Relaxed surfaces of WO5Li4 (I4)

Miller indices refer to the conventional cell with roughly a = 6.5 Å, c = 4.2 Å. A slab's termination, or an adsorbate's site, needn't be the most stable one. Unless it was free, the lattice is the bulk crystal's, which may come from another functional.

A (110) slab (12 Li, 15 O and 3 W atoms), relaxed in r2SCAN:
30
Lattice="4.1205 0 0 2.0603 4.6305 0 0 0 27.8558" pbc="T T F"
Li 4.044 1.266 7.546
O 2.093 0.922 7.654
O 4.13 2.933 8.426
Li 2.001 2.638 8.521
O 2.067 4.597 9.219
W 3.91 4.597 9.234
O 2.058 1.63 10.178
Li 4.076 1.884 10.395
O 4.134 3.759 10.941
Li 2.019 3.608 11.23
Li 2.014 0.917 11.968
O 4.126 0.853 12.252
Li 4.08 2.692 12.954
O 2.077 2.962 13.076
O 2.07 0 13.928
W 3.904 0 13.928
O 4.137 1.669 14.78
Li 2.019 1.938 14.902
O 2.066 3.777 15.604
Li 4.075 3.713 15.888
Li 4.079 1.022 16.626
O 2.073 0.871 16.915
Li 2.016 2.746 17.46
O 4.119 3 17.678
W 1.85 0.034 18.622
O 4.127 0.033 18.636
Li 4.061 1.993 19.334
O 2.07 1.697 19.43
O 4.153 3.708 20.202
Li 1.984 3.365 20.309

A (110) slab (36 Li, 45 O and 9 W atoms), relaxed in r2SCAN:
90
Lattice="7.723 0 0 -2.1702 7.4118 0 0 0 27.8558" pbc="T T F"
Li 1.408 0.519 7.552
Li 5.833 2.99 7.552
Li 2.536 5.46 7.552
O 7.19 1.545 7.659
O 3.893 4.016 7.659
O 0.595 6.486 7.659
O 2.34 1.905 8.431
O -0.958 4.376 8.431
O 3.467 6.846 8.431
Li 3.866 0.393 8.527
Li 0.568 2.863 8.527
Li 4.994 5.334 8.527
W 6.809 0.635 9.239
O 4.989 2 9.225
W 3.512 3.106 9.239
O 1.691 4.471 9.225
W 0.214 5.576 9.239
O -1.607 6.941 9.225
O -0.081 2.091 10.183
O 4.344 4.562 10.183
O 1.046 7.032 10.183
Li 1.753 1.034 10.401
Li 6.178 3.505 10.401
Li 2.881 5.975 10.401
O 6.13 0.099 10.946
O 2.832 2.569 10.946
O -0.466 5.04 10.946
Li 4.434 1.18 11.235
Li 1.136 3.651 11.235
Li 5.561 6.121 11.235
Li 7.249 1.494 11.973
Li 3.951 3.965 11.973
Li 0.653 6.435 11.973
O 1.096 0.238 12.258
O 5.521 2.709 12.258
O 2.223 5.179 12.258
Li 2.236 1.683 12.96
Li -1.062 4.153 12.96
Li 3.363 6.624 12.96
O 4 0.697 13.082
O 0.702 3.168 13.082
O 5.128 5.639 13.082
O 6.655 0.793 13.934
W 5.186 1.893 13.934
O 3.357 3.264 13.934
W 1.889 4.364 13.934
O 0.059 5.734 13.934
W -1.409 6.835 13.934
O 1.576 0.897 14.786
O 6.001 3.368 14.786
O 2.703 5.839 14.786
Li 0.134 2.314 14.908
Li 4.559 4.785 14.908
Li 1.262 7.255 14.908
O 4.498 1.343 15.61
O 1.2 3.814 15.61
O 5.625 6.284 15.61
Li 6.149 0.026 15.895
Li 2.852 2.497 15.895
Li -0.446 4.968 15.895
Li 1.234 0.346 16.632
Li 5.659 2.816 16.632
Li 2.361 5.287 16.632
O 7.174 1.492 16.922
O 3.876 3.963 16.922
O 0.579 6.434 16.922
Li 3.919 0.489 17.466
Li 0.621 2.959 17.466
Li 5.046 5.43 17.466
O 2.389 1.952 17.684
O -0.909 4.423 17.684
O 3.516 6.893 17.684
W 6.85 0.689 18.629
O 5.029 2.053 18.643
W 3.552 3.16 18.629
O 1.731 4.524 18.643
W 0.255 5.63 18.629
O -1.567 6.994 18.643
Li 1.83 1.112 19.341
Li 6.256 3.582 19.341
Li 2.958 6.053 19.341
O -0.05 2.152 19.437
O 4.375 4.622 19.437
O 1.078 7.093 19.437
O 6.084 0.068 20.209
O 2.786 2.539 20.209
O -0.512 5.009 20.209
Li 4.316 0.964 20.316
Li 1.018 3.435 20.316
Li 5.444 5.906 20.316
